Relaxed structures from a DFT study of SF6 adsorbed on fluorinated monoclinic HfO2(-111), with 18.3 F per nm²

They can include metastable forms and reference structures, such as a clean host or a free molecule. Learned potentials proposed many of the starting structures, and made any amorphous part.

A slab (F54Hf36O48S), relaxed in r2SCAN+rVV10 with the first 48 atoms held:
139
Lattice="11.8704 0 0 -4.9449 11.0328 0 0 0 32" pbc="T T F"
F 9.338 1.95 5.002
F 3.736 5.632 5
F -1.868 9.308 5
F 0.893 5.012 5.549
F 6.496 1.331 5.55
F 7.156 8.689 5.55
F 2.478 2.905 5.79
F 8.741 6.584 5.793
F 3.136 10.257 5.793
F -0.059 2.375 5.91
F 6.208 6.051 5.912
F 0.603 9.726 5.913
F 7.902 3.656 6.112
F 2.297 7.333 6.113
F -3.308 11.009 6.113
F 10.588 0.273 6.436
F 4.982 3.952 6.436
F -0.624 7.63 6.437
O 4.238 0.622 6.831
Hf 9.644 2.478 6.787
O -1.368 4.301 6.831
Hf 4.039 6.155 6.787
O 4.898 7.978 6.832
Hf -1.566 9.832 6.787
Hf 6.326 0.195 7.047
Hf 0.721 3.875 7.045
Hf 6.986 7.552 7.046
Hf 3.796 2.488 7.232
Hf -1.809 6.166 7.234
Hf 4.457 9.844 7.234
F 8.348 0.873 7.5
F 2.743 4.551 7.499
F -2.862 8.229 7.502
Hf 0.484 0.349 7.714
Hf 6.749 4.027 7.713
Hf 1.143 7.705 7.713
F 1.806 2.053 7.871
O 5.873 2.157 7.941
F 8.072 5.729 7.873
O 0.267 5.835 7.941
F 2.467 9.407 7.875
O 6.533 9.512 7.942
O -0.677 2.062 8.205
O 5.588 5.74 8.205
O -0.017 9.419 8.206
O 8.494 3.226 8.455
O 2.889 6.904 8.455
O -2.716 10.583 8.455
O 3.811 2.911 9.174
O -1.794 6.591 9.171
O 4.472 10.27 9.171
O 6.601 0.202 9.481
O 0.998 3.88 9.481
O 7.26 7.556 9.477
O 0.211 0.252 9.816
O 6.476 3.928 9.816
O 0.871 7.605 9.815
Hf 5.504 1.972 10.092
Hf -0.103 5.65 10.09
Hf 6.164 9.327 10.088
O 4.212 0.42 10.275
Hf -0.291 2.312 10.298
O -1.395 4.097 10.267
Hf 5.972 5.988 10.297
O 4.87 7.774 10.266
Hf 0.368 9.665 10.298
O 9.633 1.684 10.538
Hf 8.53 3.47 10.514
O 4.025 5.36 10.535
Hf 2.925 7.147 10.511
O -1.58 9.04 10.531
Hf -2.681 10.825 10.513
Hf 8.344 0.13 10.716
Hf 2.739 3.806 10.72
Hf -2.868 7.488 10.714
O 1.763 1.85 10.99
O 8.025 5.531 10.986
O 2.421 9.204 10.988
O 7.246 1.903 11.333
O 1.638 5.578 11.338
O -3.968 9.258 11.329
O 4.433 2.866 11.648
O -1.176 6.546 11.634
O 5.092 10.216 11.637
O -0.255 2.559 12.352
O 5.999 6.232 12.352
O 0.393 9.894 12.353
O 2.646 0.04 12.607
O 8.918 3.731 12.605
O 3.313 7.399 12.604
F 0.167 0.051 12.938
O 2.373 3.618 12.862
F 6.437 3.737 12.928
O -3.241 7.303 12.855
F 0.83 7.401 12.939
O 3.026 10.969 12.854
Hf 1.492 1.756 13.088
Hf 7.757 5.438 13.082
Hf 2.15 9.107 13.087
F 5.501 1.2 13.298
F -0.123 4.905 13.308
F 6.156 8.57 13.318
Hf 4.456 3.282 13.585
Hf -1.167 6.965 13.575
Hf 5.102 10.636 13.574
Hf 1.912 5.578 13.745
Hf 7.524 1.894 13.763
Hf -3.691 9.259 13.764
O 9.617 1.475 13.951
Hf -1.408 3.303 14.037
O 4.001 5.147 13.981
Hf 4.852 6.975 14.036
O -1.605 8.833 13.974
Hf -0.749 10.655 14.034
F 3.264 1.813 14.364
F -2.361 5.51 14.38
F 3.91 9.177 14.377
F 0.337 2.117 14.693
F 6.606 5.804 14.689
F 0.998 9.48 14.692
F 8.335 3.377 14.91
F 2.699 7.063 14.9
F -2.898 10.749 14.91
F 5.844 2.819 14.979
F 0.148 6.561 15.019
F 6.433 10.221 15.014
F 7.391 0.73 15.248
F 1.675 4.44 15.229
F 8.016 8.112 15.257
F 4.517 0.159 15.816
F -1.095 3.826 15.822
F 5.166 7.503 15.821
F 3.758 3.382 16.573
F 5.47 4.745 17.014
F 3.391 5.462 17.292
S 4.224 4.244 17.836
F 5.055 3.017 18.346
F 2.97 3.734 18.624
F 4.682 5.091 19.07

A slab (F54Hf36O48S), relaxed in r2SCAN+rVV10 with the first 48 atoms held:
139
Lattice="11.8704 0 0 -4.9449 11.0328 0 0 0 32" pbc="T T F"
F 9.338 1.95 5.002
F 3.736 5.632 5
F -1.868 9.308 5
F 0.893 5.012 5.549
F 6.496 1.331 5.55
F 7.156 8.689 5.55
F 2.478 2.905 5.79
F 8.741 6.584 5.793
F 3.136 10.257 5.793
F -0.059 2.375 5.91
F 6.208 6.051 5.912
F 0.603 9.726 5.913
F 7.902 3.656 6.112
F 2.297 7.333 6.113
F -3.308 11.009 6.113
F 10.588 0.273 6.436
F 4.982 3.952 6.436
F -0.624 7.63 6.437
O 4.238 0.622 6.831
Hf 9.644 2.478 6.787
O -1.368 4.301 6.831
Hf 4.039 6.155 6.787
O 4.898 7.978 6.832
Hf -1.566 9.832 6.787
Hf 6.326 0.195 7.047
Hf 0.721 3.875 7.045
Hf 6.986 7.552 7.046
Hf 3.796 2.488 7.232
Hf -1.809 6.166 7.234
Hf 4.457 9.844 7.234
F 8.348 0.873 7.5
F 2.743 4.551 7.499
F -2.862 8.229 7.502
Hf 0.484 0.349 7.714
Hf 6.749 4.027 7.713
Hf 1.143 7.705 7.713
F 1.806 2.053 7.871
O 5.873 2.157 7.941
F 8.072 5.729 7.873
O 0.267 5.835 7.941
F 2.467 9.407 7.875
O 6.533 9.512 7.942
O -0.677 2.062 8.205
O 5.588 5.74 8.205
O -0.017 9.419 8.206
O 8.494 3.226 8.455
O 2.889 6.904 8.455
O -2.716 10.583 8.455
O 3.811 2.913 9.172
O -1.794 6.59 9.172
O 4.472 10.27 9.171
O 6.6 0.202 9.479
O 0.998 3.88 9.481
O 7.26 7.556 9.478
O 0.211 0.251 9.816
O 6.476 3.929 9.816
O 0.872 7.605 9.816
Hf 5.504 1.972 10.089
Hf -0.102 5.65 10.09
Hf 6.163 9.326 10.089
O 4.211 0.419 10.273
Hf -0.292 2.311 10.297
O -1.394 4.097 10.268
Hf 5.973 5.988 10.298
O 4.87 7.774 10.267
Hf 0.367 9.666 10.297
O 9.632 1.685 10.536
Hf 8.53 3.47 10.514
O 4.026 5.361 10.537
Hf 2.925 7.148 10.513
O -1.58 9.038 10.532
Hf -2.681 10.823 10.513
Hf 8.343 0.132 10.715
Hf 2.739 3.807 10.719
Hf -2.868 7.485 10.716
O 1.763 1.849 10.988
O 8.026 5.529 10.989
O 2.42 9.207 10.986
O 7.245 1.904 11.33
O 1.64 5.579 11.336
O -3.968 9.256 11.33
O 4.431 2.863 11.643
O -1.172 6.543 11.638
O 5.09 10.217 11.638
O -0.26 2.554 12.352
O 6.005 6.237 12.353
O 0.393 9.901 12.352
O 2.643 0.034 12.605
O 8.917 3.727 12.607
O 3.311 7.406 12.607
F 0.167 0.051 12.938
O 2.368 3.616 12.862
F 6.435 3.735 12.928
O -3.237 7.3 12.858
F 0.834 7.404 12.943
O 3.027 10.977 12.854
Hf 1.49 1.753 13.084
Hf 7.757 5.436 13.087
Hf 2.151 9.115 13.083
F 5.504 1.206 13.306
F -0.11 4.897 13.314
F 6.156 8.574 13.315
Hf 4.451 3.281 13.578
Hf -1.16 6.963 13.576
Hf 5.102 10.638 13.575
Hf 7.524 1.9 13.764
Hf 1.918 5.577 13.755
Hf -3.689 9.258 13.762
O 9.615 1.476 13.963
Hf -1.408 3.302 14.037
O 4.006 5.15 13.953
Hf 4.856 6.978 14.036
O -1.6 8.831 13.973
Hf -0.75 10.656 14.035
F 3.264 1.805 14.352
F -2.354 5.507 14.379
F 3.906 9.183 14.378
F 0.343 2.125 14.692
F 6.6 5.795 14.693
F 1 9.482 14.691
F 8.327 3.386 14.91
F 2.723 7.05 14.915
F -2.896 10.745 14.91
F 5.816 2.844 14.991
F 0.165 6.55 15.016
F 6.434 10.222 15.013
F 1.731 4.439 15.249
F 7.376 0.745 15.254
F 8.02 8.111 15.255
F 4.514 0.151 15.82
F -1.091 3.827 15.821
F 5.19 7.531 15.809
F 3.623 2.987 16.741
F 4.805 4.872 16.881
F 5.528 3.027 17.892
S 4.199 3.858 17.937
F 2.869 4.69 17.958
F 3.589 2.843 18.964
F 4.773 4.73 19.107

A slab (F54Hf36O48S), relaxed in r2SCAN+rVV10 with the first 48 atoms held:
139
Lattice="11.8704 0 0 -4.9449 11.0328 0 0 0 32" pbc="T T F"
F 9.338 1.95 5.002
F 3.736 5.632 5
F -1.868 9.308 5
F 0.893 5.012 5.549
F 6.496 1.331 5.55
F 7.156 8.689 5.55
F 2.478 2.905 5.79
F 8.741 6.584 5.793
F 3.136 10.257 5.793
F -0.059 2.375 5.91
F 6.208 6.051 5.912
F 0.603 9.726 5.913
F 7.902 3.656 6.112
F 2.297 7.333 6.113
F -3.308 11.009 6.113
F 10.588 0.273 6.436
F 4.982 3.952 6.436
F -0.624 7.63 6.437
O 4.238 0.622 6.831
Hf 9.644 2.478 6.787
O -1.368 4.301 6.831
Hf 4.039 6.155 6.787
O 4.898 7.978 6.832
Hf -1.566 9.832 6.787
Hf 6.326 0.195 7.047
Hf 0.721 3.875 7.045
Hf 6.986 7.552 7.046
Hf 3.796 2.488 7.232
Hf -1.809 6.166 7.234
Hf 4.457 9.844 7.234
F 8.348 0.873 7.5
F 2.743 4.551 7.499
F -2.862 8.229 7.502
Hf 0.484 0.349 7.714
Hf 6.749 4.027 7.713
Hf 1.143 7.705 7.713
F 1.806 2.053 7.871
O 5.873 2.157 7.941
F 8.072 5.729 7.873
O 0.267 5.835 7.941
F 2.467 9.407 7.875
O 6.533 9.512 7.942
O -0.677 2.062 8.205
O 5.588 5.74 8.205
O -0.017 9.419 8.206
O 8.494 3.226 8.455
O 2.889 6.904 8.455
O -2.716 10.583 8.455
O 3.811 2.911 9.171
O -1.794 6.592 9.171
O 4.472 10.269 9.173
O 6.603 0.202 9.482
O 0.995 3.878 9.477
O 7.26 7.557 9.478
O 0.211 0.251 9.816
O 6.477 3.927 9.816
O 0.87 7.606 9.815
Hf 5.504 1.972 10.089
Hf -0.102 5.649 10.089
Hf 6.164 9.326 10.089
O 4.212 0.419 10.27
Hf -0.292 2.311 10.298
O -1.395 4.096 10.267
Hf 5.972 5.988 10.296
O 4.871 7.774 10.271
Hf 0.368 9.666 10.298
O 9.631 1.684 10.537
Hf 8.53 3.47 10.513
O 4.025 5.359 10.532
Hf 2.923 7.145 10.512
O -1.578 9.039 10.535
Hf -2.68 10.825 10.514
Hf 8.344 0.129 10.719
Hf 2.737 3.807 10.716
Hf -2.868 7.487 10.715
O 1.761 1.851 10.989
O 8.024 5.531 10.985
O 2.421 9.203 10.989
O 7.245 1.902 11.336
O 1.637 5.578 11.33
O -3.966 9.259 11.329
O 4.433 2.865 11.639
O -1.176 6.54 11.639
O 5.092 10.216 11.642
O -0.258 2.558 12.352
O 5.997 6.223 12.352
O 0.396 9.903 12.354
O 2.652 0.049 12.608
O 8.917 3.734 12.606
O 3.304 7.389 12.606
F 0.17 0.053 12.936
O 2.369 3.621 12.858
F 6.439 3.726 12.944
O -3.24 7.3 12.857
F 0.827 7.402 12.94
O 3.024 10.967 12.859
Hf 1.491 1.758 13.088
Hf 7.755 5.438 13.083
Hf 2.149 9.105 13.086
F 5.495 1.214 13.313
F -0.111 4.895 13.315
F 6.162 8.562 13.31
Hf 4.446 3.284 13.576
Hf -1.164 6.96 13.576
Hf 5.107 10.636 13.576
Hf 7.522 1.895 13.756
Hf 1.915 5.577 13.764
Hf -3.691 9.253 13.77
O 9.609 1.476 13.93
Hf -1.411 3.301 14.033
O 4.004 5.151 13.977
Hf 4.854 6.976 14.035
O -1.6 8.829 13.97
Hf -0.749 10.654 14.035
F 3.252 1.829 14.38
F -2.36 5.506 14.38
F 3.919 9.164 14.36
F 0.331 2.115 14.692
F 6.605 5.802 14.691
F 1.001 9.477 14.693
F 8.329 3.367 14.913
F 2.706 7.066 14.91
F -2.892 10.743 14.91
F 5.775 2.861 15.014
F 0.166 6.542 15.015
F 6.454 10.201 15.002
F 7.355 0.748 15.247
F 1.748 4.429 15.255
F 8.027 8.103 15.261
F 4.513 0.149 15.819
F -1.085 3.839 15.812
F 5.171 7.503 15.819
F 10.043 1.103 16.767
F 4.15 10.128 16.939
F 6.117 10.514 17.902
S 9.646 0.154 17.978
F 8.233 0.832 18.033
F 10.201 1.217 18.989
F 4.303 10.238 19.16

A slab (F54Hf36O48S), relaxed in r2SCAN+rVV10 with the first 48 atoms held:
139
Lattice="11.8704 0 0 -4.9449 11.0328 0 0 0 32" pbc="T T F"
F 9.338 1.95 5.002
F 3.736 5.632 5
F -1.868 9.308 5
F 0.893 5.012 5.549
F 6.496 1.331 5.55
F 7.156 8.689 5.55
F 2.478 2.905 5.79
F 8.741 6.584 5.793
F 3.136 10.257 5.793
F -0.059 2.375 5.91
F 6.208 6.051 5.912
F 0.603 9.726 5.913
F 7.902 3.656 6.112
F 2.297 7.333 6.113
F -3.308 11.009 6.113
F 10.588 0.273 6.436
F 4.982 3.952 6.436
F -0.624 7.63 6.437
O 4.238 0.622 6.831
Hf 9.644 2.478 6.787
O -1.368 4.301 6.831
Hf 4.039 6.155 6.787
O 4.898 7.978 6.832
Hf -1.566 9.832 6.787
Hf 6.326 0.195 7.047
Hf 0.721 3.875 7.045
Hf 6.986 7.552 7.046
Hf 3.796 2.488 7.232
Hf -1.809 6.166 7.234
Hf 4.457 9.844 7.234
F 8.348 0.873 7.5
F 2.743 4.551 7.499
F -2.862 8.229 7.502
Hf 0.484 0.349 7.714
Hf 6.749 4.027 7.713
Hf 1.143 7.705 7.713
F 1.806 2.053 7.871
O 5.873 2.157 7.941
F 8.072 5.729 7.873
O 0.267 5.835 7.941
F 2.467 9.407 7.875
O 6.533 9.512 7.942
O -0.677 2.062 8.205
O 5.588 5.74 8.205
O -0.017 9.419 8.206
O 8.494 3.226 8.455
O 2.889 6.904 8.455
O -2.716 10.583 8.455
O 3.811 2.911 9.172
O -1.794 6.59 9.171
O 4.472 10.27 9.171
O 6.601 0.203 9.479
O 0.998 3.881 9.482
O 7.26 7.556 9.478
O 0.211 0.251 9.816
O 6.476 3.929 9.816
O 0.872 7.604 9.815
Hf 5.505 1.972 10.09
Hf -0.103 5.65 10.09
Hf 6.164 9.327 10.089
O 4.212 0.419 10.274
Hf -0.291 2.311 10.299
O -1.394 4.097 10.269
Hf 5.973 5.988 10.297
O 4.87 7.774 10.266
Hf 0.367 9.666 10.296
O 9.633 1.685 10.538
Hf 8.53 3.471 10.514
O 4.025 5.361 10.536
Hf 2.926 7.149 10.511
O -1.581 9.04 10.532
Hf -2.681 10.825 10.513
Hf 8.344 0.131 10.715
Hf 2.739 3.805 10.719
Hf -2.869 7.487 10.715
O 1.762 1.849 10.989
O 8.026 5.53 10.988
O 2.419 9.208 10.985
O 7.246 1.902 11.331
O 1.64 5.579 11.339
O -3.968 9.258 11.331
O 4.433 2.863 11.645
O -1.175 6.546 11.636
O 5.091 10.216 11.638
O -0.257 2.554 12.354
O 6.004 6.238 12.351
O 0.392 9.896 12.352
O 2.648 0.042 12.606
O 8.918 3.729 12.607
O 3.312 7.409 12.602
F 0.168 0.048 12.94
O 2.369 3.612 12.857
F 6.437 3.735 12.926
O -3.24 7.301 12.857
F 0.831 7.403 12.94
O 3.027 10.972 12.855
Hf 1.492 1.754 13.09
Hf 7.756 5.437 13.085
Hf 2.15 9.112 13.084
F 5.502 1.2 13.301
F -0.123 4.902 13.306
F 6.155 8.571 13.319
Hf 4.455 3.284 13.579
Hf -1.165 6.965 13.576
Hf 5.102 10.637 13.575
Hf 1.912 5.575 13.738
Hf 7.522 1.895 13.766
Hf -3.693 9.257 13.765
O 4 5.153 13.939
O 9.615 1.474 13.958
Hf -1.408 3.301 14.037
Hf 4.851 6.977 14.034
O -1.606 8.834 13.975
Hf -0.749 10.655 14.032
F 3.268 1.818 14.368
F -2.36 5.509 14.382
F 3.91 9.177 14.38
F 0.338 2.116 14.695
F 6.595 5.788 14.69
F 1 9.48 14.691
F 8.333 3.378 14.911
F 2.709 7.048 14.903
F -2.902 10.751 14.907
F 5.833 2.825 14.982
F 0.154 6.555 15.016
F 6.432 10.22 15.016
F 1.694 4.432 15.222
F 7.383 0.734 15.252
F 8.012 8.109 15.256
F 4.51 0.145 15.819
F -1.091 3.826 15.821
F 5.162 7.487 15.824
F 4.025 4.029 16.569
F 2.652 2.346 17.093
F 4.764 2.307 17.773
S 3.572 3.312 17.928
F 2.389 4.331 18.053
F 4.5 4.291 18.73
F 3.129 2.61 19.256
